Relaxed structures from a DFT study of an O vacancy near the interface of amorphous Al2O3 on amorphous In3GaZn2O8

They can include metastable forms and reference structures, such as a clean host or a free molecule. Learned potentials proposed many of the starting structures, and made any amorphous part.

A reaction's end (Al52Ga10HIn30O157Zn20, charge +1), relaxed in r2SCAN:
270
Lattice="11 0 0 0 11 0 0 0 26.1985" pbc="T T T"
O 7.542 9.482 0.245
O 0.338 10.077 0.213
In 8.243 3.529 0.395
In 2.552 3.756 0.635
O 5.546 7.166 0.623
Zn 6.94 0.243 0.817
Zn 3.599 0.343 0.776
O 9.223 5.196 1.009
Ga 5.728 5.275 1.046
In 3.475 7.464 1.11
In 9.402 9.13 1.072
O 5.974 3.202 1.151
O 1.326 7.743 1.167
O 3.849 5.227 1.417
In 0.086 6.048 1.412
Zn 0.048 2.446 1.621
O 9.183 2.25 1.709
O 3.271 9.681 1.743
O 3.285 2.047 1.909
Zn 1.336 9.726 1.962
O 1.04 3.996 2.275
O 5.838 0.118 2.429
O 9.443 7.511 2.398
O 0.857 0.81 2.557
O 8.841 10.54 2.563
Zn 8.445 5.758 2.703
In 5.32 2.129 2.782
O 6.515 5.638 2.758
O 3.946 7.269 3.181
Zn 4.1 5.187 3.413
Ga 10.316 0.123 3.49
Ga 2.328 1.562 3.466
Zn 8.86 2.753 3.523
O 0.561 6.532 3.621
O 0.229 9.464 3.629
In 4.272 9.476 3.575
O 7.153 1.986 3.928
O 9.427 4.529 4.005
Ga 10.185 7.758 4.106
In 7.25 10.72 4.132
O 4.682 3.523 4.202
O 6.135 8.948 4.232
O 3.53 0.389 4.276
In 0.629 4.456 4.315
Zn 2.307 7.136 4.288
O 10.041 1.527 4.601
In 6.371 6.904 4.556
O 2.64 5.302 4.828
O 1.754 2.592 4.888
O 8.514 7.148 4.987
O 2.924 8.736 5.223
Zn 1.158 9.514 5.372
In 6.294 2.901 5.603
O 8.824 10.192 5.558
O 6.817 5.019 5.678
O 10.82 8.126 5.896
Zn 4.29 0.525 6.04
O 6.326 0.522 5.976
In 8.932 5.04 6.032
In 3.126 3.888 6.178
O 0.08 4.861 6.315
O 5.13 6.961 6.278
In 9.133 1.07 6.449
Zn 1.148 1.594 6.502
O 4.507 2.394 6.624
O 8.125 2.982 6.713
In 8.838 8.437 6.798
O 1.197 10.668 6.87
Zn 0.363 6.593 7.054
In 3.848 8.286 7.122
Zn 5.817 5.493 7.303
O 10.598 1.94 7.545
O 9.327 6.483 7.628
O 4.271 10.336 7.623
O 2.1 2.844 7.731
O 1.741 7.782 7.889
O 7.133 8.777 7.946
In 6.398 10.787 7.986
O 4.136 4.726 8.071
Ga 0.908 9.5 8.228
O 8.315 0.598 8.367
In 3.971 2.551 8.701
In 7.739 2.804 8.786
O 10.151 9.226 8.832
O 5.92 1.726 8.931
O 6.802 4.833 8.902
In 0.384 3.032 9.071
Zn 8.565 5.694 9.204
O 4.328 8.053 9.232
O 9.437 3.947 9.615
Zn 2.223 7.514 9.83
In 6.51 8.176 9.84
O 1.788 9.672 9.861
In 3.923 10.137 9.871
O 3.216 1.113 10.031
In 4.763 5.222 10.029
In 9.28 0.11 10.114
O 6.052 10.209 10.213
O 10.833 1.392 10.415
O 1.787 3.764 10.416
O 8.462 7.266 10.403
Ga 10.129 8.1 10.367
Zn 1.456 0.449 10.69
O 4.601 3.273 10.728
O 0.47 6.908 10.655
Zn 5.958 1.684 10.92
O 7.974 1.762 10.861
O 3.153 6.311 11.054
O 5.971 6.52 11.098
O 9.847 9.58 11.549
Ga 2.971 2.757 11.569
In 9.127 3.264 11.633
In 1.396 5.294 11.867
O 3.754 9.531 12.003
Zn 7.77 6.563 12.166
O 2.077 1.3 12.346
In 4.463 7.47 12.277
O 10.852 3.72 12.513
O 7.956 4.689 12.615
O 5.381 1.193 12.672
O 6.254 8.503 12.719
Zn 5.586 10.309 12.703
O 2.887 4.074 12.883
Ga 9.946 8.985 13.314
O 8.718 7.617 13.53
H 10.255 1.185 13.552
Ga 0.886 1.431 13.689
O 0.646 8.399 13.732
In 2.502 9.461 13.66
O 0.769 5.672 13.918
O 3.399 7.505 13.994
Ga 6.012 1.951 14.2
O 5.772 3.8 14.246
Al 10.943 4.174 14.198
O 7.867 2.353 14.328
Al 7.583 4.206 14.283
Zn 3.938 4.418 14.359
In 7.13 8.521 14.616
O 1.397 10.937 14.614
O 6.4 10.496 14.668
O 0.934 2.864 14.812
Al 0.75 7.076 14.91
O 9.463 9.962 14.85
O 9.43 4.463 15.063
In 9.177 1.047 15.343
O 7.291 5.694 15.357
O 3.107 9.353 15.732
Al 3.657 7.604 15.842
O 5.317 1.574 15.938
O 4.085 5.737 15.877
O 10.224 7.243 15.854
Al 8.973 5.973 15.971
O 5.635 7.675 15.952
O 1.935 6.832 16.157
Al 6.16 0.046 16.315
O 3.033 3.506 16.306
Al 9.799 8.945 16.326
Al 1.876 10.492 16.309
Al 5.789 5.849 16.405
Al 1.27 2.635 16.585
O 8.102 8.463 16.628
O 10.411 2.045 16.746
Al 2.403 5.174 16.694
O 7.837 0.379 16.84
O 2.094 1.12 16.896
Al 4.571 2.854 16.969
O 0.645 4.324 17.026
O 0.313 9.708 16.95
O 5.752 4.178 17.235
Al 9.799 3.599 17.406
O 5.508 9.828 17.401
O 8.898 5.171 17.548
Al 6.559 8.268 17.507
O 8.055 2.884 17.819
O 3.85 7.727 17.859
O 6.633 6.413 17.974
Al 7.277 4.456 18.13
O 2.605 10.235 18.222
Al 7.911 1.24 18.386
O 2.55 5.305 18.447
Al 4.098 9.379 18.353
O 4.217 2.022 18.462
Al 2.55 1.122 18.73
Al 0.842 9.624 18.695
O 1.435 2.59 18.765
Al 2.709 6.96 18.965
Al 1.111 4.389 19.103
O 6.463 0.615 19.182
O 10.208 3.507 19.195
O 1.326 8 19.169
O 6.83 8.56 19.258
O 10.154 9.111 19.287
O 9.33 0.897 19.385
O 0.807 0.231 19.549
Al 10.889 1.862 19.533
O 0.038 5.769 19.46
Al 7.209 6.827 19.71
O 7.501 4.753 19.881
Al 10.659 7.454 19.924
Al 5.067 1.56 19.986
Al 9.432 5.056 19.973
O 8.92 6.827 20.048
O 4.525 9.371 20.145
Al 6.367 10.008 20.309
Al 9.463 10.364 20.281
O 3.34 0.897 20.416
O 3.423 6.795 20.562
O 1.836 4.323 20.9
O 5.921 6.411 20.875
O 5.904 2.853 20.973
O 7.957 10.235 21.089
O 0.441 1.925 21.265
Al 6.12 4.656 21.328
Al 4.815 7.783 21.314
O 5.552 0.383 21.4
Al 0.948 0.212 21.472
O 2.059 9.836 21.544
Al 3.779 10.491 21.497
O 9.826 4.652 21.65
O 0.134 7.449 21.639
Al 2.931 5.513 21.656
O 10.405 10.426 21.745
O 6.156 8.805 21.978
Al 1.361 3.113 22.097
O 4.351 4.59 22.211
Al 6.489 1.695 22.312
Al 1.683 8.174 22.401
Al 0.096 5.775 22.546
O 3.608 8.299 22.59
O 8.153 2.291 22.693
Al 7.538 9.588 22.677
O 7.167 4.863 22.833
O 1.875 6.321 22.814
O 2.751 2.424 23.006
Al 8.793 4.083 22.975
O 0.632 4.063 23.34
O 3.96 10.923 23.307
O 0.999 0.438 23.434
Al 10.434 10.014 23.442
Al 4.126 3.414 23.519
O 8.963 8.911 23.486
O 7.012 0.095 23.584
O 5.568 2.397 23.694
O 9.815 5.898 23.797
Al 2.633 0.874 23.889
O 0.728 8.823 23.87
O 4.976 6.443 24.074
Al 6.524 5.769 24.236
Al 4.112 7.91 24.219
Al 8.513 1.497 24.269
Al 9.221 7.387 24.435
Al 5.389 10.804 24.363
O 9.815 0.331 24.58
O 9.319 3.363 24.602
O 7.523 7.121 24.849
O 5.354 9.1 24.825
Al 0.043 3.872 24.967
O 3.985 3.397 25.3
Al 0.511 0.622 25.372
O 2.788 8.046 25.355
O 2.328 0.628 25.565
Al 5.662 2.59 25.597
O 6.564 4.611 25.576
Al 0.997 8.416 25.632
O 7.437 1.789 25.663
O 5.165 0.769 25.84
O 10.242 7.775 25.814
Al 6.518 8.216 25.834
O 0.445 2.351 25.863
O 0.996 4.973 25.971

A reaction's end (Al52Ga10HIn30O157Zn20, charge +1), relaxed in r2SCAN:
270
Lattice="11 0 0 0 11 0 0 0 26.1985" pbc="T T T"
O 7.538 9.47 0.249
O 0.367 10.154 0.212
In 8.285 3.537 0.309
In 2.524 3.766 0.586
O 5.559 7.127 0.576
Zn 6.909 0.219 0.845
Zn 3.557 0.386 0.772
Ga 5.721 5.244 1.042
O 9.259 5.21 0.972
O 5.959 3.201 1.141
In 3.498 7.471 1.105
In 9.409 9.189 1.092
O 1.36 7.8 1.188
O 3.84 5.226 1.408
In 0.103 6.107 1.408
Zn 0.023 2.528 1.578
O 9.162 2.289 1.695
O 3.274 9.714 1.728
O 3.27 2.085 1.902
Zn 1.34 9.779 1.965
O 1.041 4.035 2.278
O 9.419 7.544 2.401
O 5.81 0.129 2.453
O 0.836 0.878 2.538
Zn 8.445 5.773 2.649
O 8.81 10.596 2.551
O 6.522 5.644 2.74
In 5.302 2.149 2.776
O 3.961 7.285 3.178
Zn 4.052 5.184 3.398
Ga 10.3 0.191 3.452
Ga 2.3 1.626 3.458
Zn 8.821 2.795 3.5
O 0.55 6.578 3.617
O 0.197 9.521 3.613
In 4.265 9.522 3.56
O 7.131 2.012 3.931
O 9.407 4.564 3.988
Ga 10.159 7.791 4.101
In 7.226 10.745 4.138
O 4.656 3.536 4.194
O 6.116 8.967 4.237
O 3.475 0.42 4.261
In 0.606 4.494 4.3
Zn 2.303 7.171 4.266
In 6.342 6.915 4.525
O 10.013 1.571 4.588
O 2.622 5.338 4.832
O 1.732 2.635 4.905
O 8.489 7.173 4.99
O 2.901 8.777 5.198
Zn 1.135 9.564 5.351
In 6.245 2.92 5.601
O 8.777 10.222 5.563
O 6.788 5.037 5.665
O 6.251 0.556 5.949
O 10.796 8.172 5.886
Zn 4.217 0.564 6.026
In 8.904 5.064 6.011
In 3.069 3.944 6.215
O 0.062 4.897 6.295
O 5.111 6.984 6.268
In 9.108 1.105 6.426
Zn 1.113 1.649 6.508
O 4.439 2.428 6.624
O 8.077 3.002 6.716
In 8.809 8.454 6.783
O 1.166 10.718 6.859
Zn 0.342 6.63 7.027
In 3.835 8.324 7.091
Zn 5.791 5.51 7.285
O 10.55 2.014 7.52
O 9.307 6.491 7.621
O 4.22 10.373 7.613
O 2.05 2.898 7.789
O 1.732 7.82 7.856
O 7.099 8.807 7.922
In 6.354 10.812 7.938
O 4.115 4.75 8.079
Ga 0.902 9.538 8.211
O 8.281 0.599 8.328
In 3.932 2.551 8.708
In 7.712 2.789 8.788
O 10.14 9.24 8.804
O 5.873 1.739 8.91
O 6.787 4.824 8.89
In 0.328 3.017 9.105
Zn 8.557 5.678 9.191
O 4.31 8.1 9.216
O 9.402 3.931 9.69
Zn 2.265 7.535 9.776
In 6.496 8.223 9.816
O 1.763 9.679 9.86
In 3.886 10.163 9.871
In 4.817 5.192 10.023
In 9.242 0.057 10.07
O 3.154 1.131 10.055
O 6.015 10.262 10.18
O 8.465 7.294 10.331
Ga 10.149 8.092 10.323
O 10.797 1.33 10.367
O 1.593 3.743 10.588
O 0.506 6.914 10.608
O 4.523 3.271 10.737
Zn 1.416 0.43 10.761
O 7.915 1.689 10.81
Zn 5.912 1.532 10.884
O 3.204 6.325 11.014
O 5.992 6.544 11.054
O 9.864 9.542 11.534
Ga 2.914 2.741 11.611
In 9.064 3.155 11.662
In 1.494 5.406 11.865
O 3.728 9.516 12.012
Zn 7.779 6.577 12.069
In 4.509 7.489 12.256
O 2.05 1.28 12.416
O 5.231 1.171 12.646
O 8.033 4.734 12.555
O 6.283 8.523 12.702
Zn 5.527 10.293 12.821
O 10.627 2.885 12.899
O 2.835 4.084 12.93
Ga 9.945 8.855 13.268
O 8.713 7.497 13.475
O 0.651 8.212 13.628
In 2.421 9.386 13.621
Ga 0.82 1.487 13.748
O 0.492 5.483 13.744
O 7.684 2.443 13.856
O 3.407 7.398 13.945
H 8.444 1.874 14.124
Ga 5.836 2.014 14.123
O 5.721 3.865 14.198
Al 7.53 4.286 14.193
Al 10.829 3.952 14.281
Zn 3.905 4.535 14.359
In 7.205 8.485 14.61
O 1.251 10.864 14.573
O 6.389 10.43 14.666
Al 0.684 6.876 14.793
O 9.432 9.656 14.852
O 0.939 2.814 15.019
O 9.317 4.328 15.107
O 7.268 5.69 15.341
In 9.593 0.784 15.566
O 3.053 9.29 15.658
O 10.241 7.066 15.832
Al 3.649 7.555 15.803
O 5.373 1.581 15.898
O 4.096 5.714 15.926
O 5.643 7.653 15.944
Al 8.933 5.879 16.003
O 1.911 6.702 16.006
Al 6.222 0.032 16.293
Al 9.828 8.745 16.333
Al 1.858 10.443 16.279
O 3.051 3.485 16.393
Al 5.798 5.829 16.435
Al 2.389 5.134 16.734
O 8.139 8.296 16.671
Al 1.335 2.609 16.777
O 7.886 0.304 16.873
O 2.147 1.052 16.883
O 0.29 9.643 16.939
Al 4.597 2.821 16.982
O 0.627 4.318 17.102
O 5.786 4.135 17.236
O 10.582 1.945 17.269
O 5.525 9.813 17.378
Al 9.825 3.564 17.533
Al 6.567 8.238 17.502
O 8.885 5.121 17.586
O 3.82 7.707 17.823
O 8.083 2.827 17.882
O 6.616 6.376 17.998
Al 7.287 4.392 18.169
O 2.617 10.162 18.198
Al 4.129 9.347 18.348
Al 7.928 1.169 18.413
O 4.271 1.929 18.441
O 2.538 5.317 18.472
Al 2.585 1.05 18.732
Al 0.849 9.584 18.689
O 1.561 2.599 18.773
Al 2.727 6.957 18.99
O 6.483 0.546 19.222
Al 1.117 4.382 19.161
O 1.329 7.97 19.186
Al 10.899 1.81 19.35
O 10.246 3.52 19.309
O 6.836 8.532 19.255
O 10.169 9.087 19.314
O 9.319 0.849 19.442
O 0.845 0.208 19.49
O 0.04 5.762 19.535
Al 7.215 6.804 19.713
O 7.513 4.711 19.915
Al 5.077 1.483 19.981
Al 10.663 7.442 19.97
Al 9.442 5.048 20.063
O 8.916 6.814 20.09
O 4.543 9.323 20.147
Al 6.383 9.956 20.336
Al 9.458 10.327 20.312
O 3.375 0.818 20.406
O 3.453 6.777 20.575
O 1.852 4.322 20.913
O 5.932 6.375 20.875
O 5.895 2.809 20.953
O 7.966 10.174 21.132
O 0.467 1.911 21.179
Al 6.109 4.624 21.317
Al 4.838 7.744 21.332
Al 0.944 0.218 21.423
O 5.559 0.323 21.439
O 2.038 9.829 21.543
Al 3.774 10.412 21.529
Al 2.956 5.493 21.665
O 0.146 7.436 21.68
O 10.423 10.412 21.75
O 9.773 4.694 21.771
O 6.182 8.746 21.991
Al 1.362 3.077 22.071
O 4.368 4.552 22.201
Al 6.444 1.668 22.28
Al 1.693 8.177 22.419
Al 0.165 5.769 22.592
O 3.632 8.354 22.576
O 8.128 2.154 22.695
Al 7.568 9.499 22.706
O 7.155 4.78 22.823
O 1.945 6.344 22.82
Al 8.71 3.879 22.919
O 2.769 2.383 22.953
O 0.706 4.066 23.319
O 3.943 10.898 23.34
O 0.972 0.451 23.439
Al 4.125 3.37 23.499
O 9.021 8.882 23.506
Al 10.487 10.027 23.455
O 7.033 0 23.649
O 5.565 2.341 23.686
Al 2.612 0.871 23.88
O 0.768 8.835 23.893
O 10.152 5.955 24.031
O 5.03 6.467 23.978
Al 6.551 5.743 24.213
Al 4.131 7.906 24.205
Al 8.361 1.253 24.253
Al 5.37 10.777 24.39
Al 9.313 7.386 24.494
O 9.799 0.309 24.596
O 9.285 3.492 24.563
O 7.586 7.082 24.826
O 5.378 9.072 24.825
Al 10.972 4.124 24.91
O 3.992 3.398 25.274
Al 0.479 0.735 25.374
O 2.819 8.056 25.355
O 2.301 0.754 25.568
Al 5.657 2.586 25.6
O 6.553 4.589 25.555
O 7.425 1.768 25.663
Al 1.03 8.47 25.657
O 0.384 2.487 25.821
Al 6.555 8.18 25.815
O 5.154 0.757 25.855
O 10.266 7.856 25.889
O 1.047 5.065 25.98

A reaction's end (Al52Ga10HIn30O157Zn20, charge +1), relaxed in HSE06:
270
Lattice="11 0 0 0 11 0 0 0 26.1985" pbc="T T T"
O 7.54 9.473 0.242
O 0.33 10.065 0.208
In 8.247 3.533 0.39
In 2.578 3.76 0.648
O 5.532 7.183 0.605
Zn 6.931 0.231 0.803
Zn 3.6 0.342 0.772
O 9.241 5.18 1.019
Ga 5.736 5.301 1.039
O 5.991 3.206 1.135
In 3.472 7.473 1.101
O 1.323 7.72 1.144
In 9.389 9.112 1.062
O 3.864 5.23 1.413
In 0.097 6.027 1.403
Zn 0.059 2.437 1.608
O 9.19 2.268 1.704
O 3.267 9.677 1.75
O 3.293 2.044 1.915
Zn 1.331 9.718 1.952
O 1.053 3.99 2.277
O 5.847 0.138 2.426
O 9.463 7.508 2.384
O 0.861 0.81 2.564
O 8.848 10.517 2.563
O 6.521 5.674 2.746
Zn 8.457 5.756 2.706
In 5.347 2.138 2.758
O 3.925 7.27 3.165
Zn 4.097 5.169 3.41
Ga 10.319 0.112 3.477
Ga 2.337 1.556 3.472
Zn 8.868 2.729 3.527
O 0.564 6.519 3.61
O 0.238 9.461 3.63
In 4.244 9.459 3.586
O 7.154 1.979 3.935
O 9.429 4.514 4.008
Ga 10.197 7.754 4.088
In 7.239 10.721 4.13
O 4.704 3.503 4.175
O 6.115 8.955 4.21
O 3.499 0.355 4.292
In 0.631 4.454 4.308
Zn 2.311 7.11 4.29
O 10.035 1.495 4.606
In 6.379 6.917 4.552
O 2.651 5.275 4.836
O 1.754 2.589 4.89
O 8.508 7.153 4.957
O 2.91 8.711 5.234
Zn 1.153 9.508 5.391
In 6.285 2.905 5.588
O 8.788 10.202 5.574
O 6.82 5.019 5.666
O 10.796 8.129 5.881
Zn 4.307 0.529 6.036
O 6.327 0.527 5.981
In 8.929 5.025 6.018
In 3.094 3.877 6.206
O 0.073 4.883 6.285
O 5.145 6.976 6.27
In 9.122 1.073 6.454
Zn 1.126 1.598 6.511
O 4.504 2.409 6.618
O 8.097 2.977 6.712
In 8.817 8.427 6.759
O 1.149 10.67 6.885
Zn 0.335 6.607 7.048
In 3.85 8.282 7.114
Zn 5.811 5.485 7.287
O 10.566 2.027 7.503
O 9.295 6.477 7.599
O 4.294 10.318 7.611
O 2.101 2.827 7.757
O 1.725 7.787 7.884
O 7.147 8.788 7.93
In 6.411 10.791 7.983
O 4.131 4.716 8.068
Ga 0.899 9.5 8.247
O 8.321 0.607 8.381
In 3.982 2.53 8.698
In 7.74 2.808 8.781
O 5.931 1.728 8.94
O 6.793 4.831 8.895
O 10.155 9.232 8.863
In 0.369 3.012 9.084
Zn 8.554 5.699 9.192
O 4.332 8.041 9.2
O 9.424 3.949 9.624
Zn 2.19 7.524 9.83
In 6.499 8.156 9.79
O 1.814 9.655 9.86
In 3.941 10.111 9.856
O 3.26 1.076 10.005
In 4.734 5.23 10.014
In 9.284 0.125 10.128
O 6.054 10.169 10.203
O 10.882 1.337 10.344
O 1.74 3.792 10.428
O 8.442 7.267 10.404
Ga 10.101 8.114 10.388
Zn 1.514 0.447 10.688
O 4.564 3.286 10.716
O 0.443 6.924 10.678
Zn 5.953 1.697 10.925
O 7.992 1.791 10.863
O 3.134 6.323 11.042
O 5.935 6.538 11.064
Ga 2.939 2.827 11.577
In 9.074 3.335 11.643
O 9.819 9.59 11.569
In 1.365 5.324 11.87
O 3.753 9.522 12.019
Zn 7.723 6.621 12.187
O 2.083 1.355 12.333
In 4.445 7.465 12.268
O 10.813 3.719 12.517
O 7.921 4.733 12.644
O 5.44 1.174 12.68
Zn 5.591 10.281 12.711
O 6.235 8.451 12.766
O 2.877 4.135 12.884
Ga 9.941 9.005 13.336
H 10.279 1.179 13.571
O 8.706 7.652 13.555
Ga 0.916 1.437 13.7
In 2.512 9.427 13.684
O 0.639 8.408 13.758
O 0.726 5.685 13.903
O 3.412 7.491 14.002
Ga 6.028 1.944 14.213
Al 10.93 4.174 14.196
O 7.876 2.361 14.342
O 5.77 3.788 14.262
Al 7.574 4.212 14.305
Zn 3.937 4.412 14.376
In 7.116 8.514 14.647
O 1.457 10.945 14.605
O 6.402 10.482 14.688
O 0.94 2.879 14.815
Al 0.734 7.07 14.919
O 9.485 9.988 14.873
O 9.426 4.467 15.073
In 9.179 1.06 15.356
O 7.29 5.686 15.386
O 3.103 9.331 15.747
O 5.326 1.568 15.946
O 4.088 5.732 15.901
O 10.215 7.244 15.869
Al 3.653 7.586 15.854
Al 8.974 5.967 15.987
O 5.637 7.664 15.976
O 1.931 6.806 16.148
Al 6.168 0.042 16.329
O 3.042 3.502 16.312
Al 9.8 8.951 16.332
Al 1.885 10.489 16.314
Al 5.789 5.844 16.431
Al 1.268 2.636 16.591
O 8.101 8.479 16.638
O 10.411 2.056 16.742
Al 2.408 5.165 16.711
O 7.84 0.395 16.845
O 2.086 1.119 16.903
Al 4.579 2.848 16.977
O 0.654 4.319 17.042
O 0.321 9.704 16.952
O 5.758 4.173 17.253
Al 9.807 3.597 17.423
O 5.514 9.823 17.411
Al 6.563 8.263 17.52
O 8.909 5.168 17.563
O 8.066 2.889 17.837
O 3.842 7.721 17.866
O 6.643 6.407 17.987
Al 7.285 4.458 18.14
O 2.609 10.238 18.221
Al 7.916 1.245 18.394
Al 4.098 9.373 18.351
O 4.22 2.017 18.466
O 2.549 5.304 18.459
Al 2.554 1.121 18.732
Al 0.847 9.623 18.695
O 1.439 2.586 18.772
Al 2.707 6.957 18.976
Al 1.109 4.386 19.108
O 6.468 0.618 19.183
O 10.221 3.507 19.205
O 1.33 8.001 19.175
O 6.823 8.548 19.267
O 10.161 9.111 19.286
O 9.341 0.897 19.382
Al 10.9 1.859 19.539
O 0.042 5.77 19.464
O 0.812 0.226 19.552
Al 7.213 6.819 19.721
O 7.506 4.758 19.89
Al 10.663 7.454 19.926
Al 5.072 1.557 19.99
Al 9.437 5.061 19.972
O 8.925 6.827 20.045
O 4.524 9.371 20.142
Al 6.366 10.006 20.308
Al 9.472 10.365 20.276
O 3.346 0.894 20.414
O 3.431 6.79 20.567
O 1.839 4.325 20.908
O 5.925 6.408 20.888
O 5.905 2.855 20.979
O 7.962 10.234 21.074
O 0.454 1.92 21.267
Al 6.123 4.654 21.341
Al 4.819 7.784 21.313
O 5.558 0.386 21.396
Al 0.952 0.208 21.472
O 2.063 9.836 21.546
Al 3.782 10.489 21.491
O 9.832 4.653 21.645
O 0.138 7.449 21.637
Al 2.934 5.513 21.663
O 10.407 10.428 21.74
O 6.156 8.817 21.966
Al 1.362 3.116 22.099
O 4.349 4.588 22.225
Al 6.499 1.698 22.315
Al 1.683 8.173 22.398
Al 0.095 5.776 22.537
O 3.607 8.299 22.584
O 8.155 2.311 22.7
Al 7.538 9.601 22.663
O 7.167 4.869 22.842
O 1.871 6.322 22.811
O 2.744 2.428 23.019
Al 8.807 4.117 22.988
O 0.626 4.066 23.339
O 3.961 10.931 23.295
O 1 0.433 23.43
Al 10.431 10.012 23.434
Al 4.128 3.405 23.524
O 8.958 8.918 23.471
O 7.011 0.103 23.567
O 5.566 2.389 23.695
O 9.791 5.901 23.77
Al 2.631 0.869 23.883
O 0.723 8.823 23.864
O 4.982 6.463 24.069
Al 6.522 5.781 24.237
Al 4.112 7.924 24.215
Al 8.532 1.522 24.265
Al 5.392 10.82 24.343
Al 9.217 7.395 24.415
O 9.816 0.333 24.566
O 9.332 3.368 24.607
O 7.522 7.135 24.836
O 5.353 9.117 24.81
Al 0.063 3.838 24.968
O 3.995 3.392 25.305
Al 0.515 0.601 25.359
O 2.788 8.054 25.351
O 2.33 0.604 25.554
Al 5.67 2.582 25.593
O 6.578 4.642 25.588
Al 0.99 8.413 25.623
O 7.444 1.799 25.651
O 5.172 0.766 25.832
O 10.234 7.78 25.793
Al 6.51 8.224 25.814
O 0.445 2.321 25.853
O 1.008 4.932 25.978
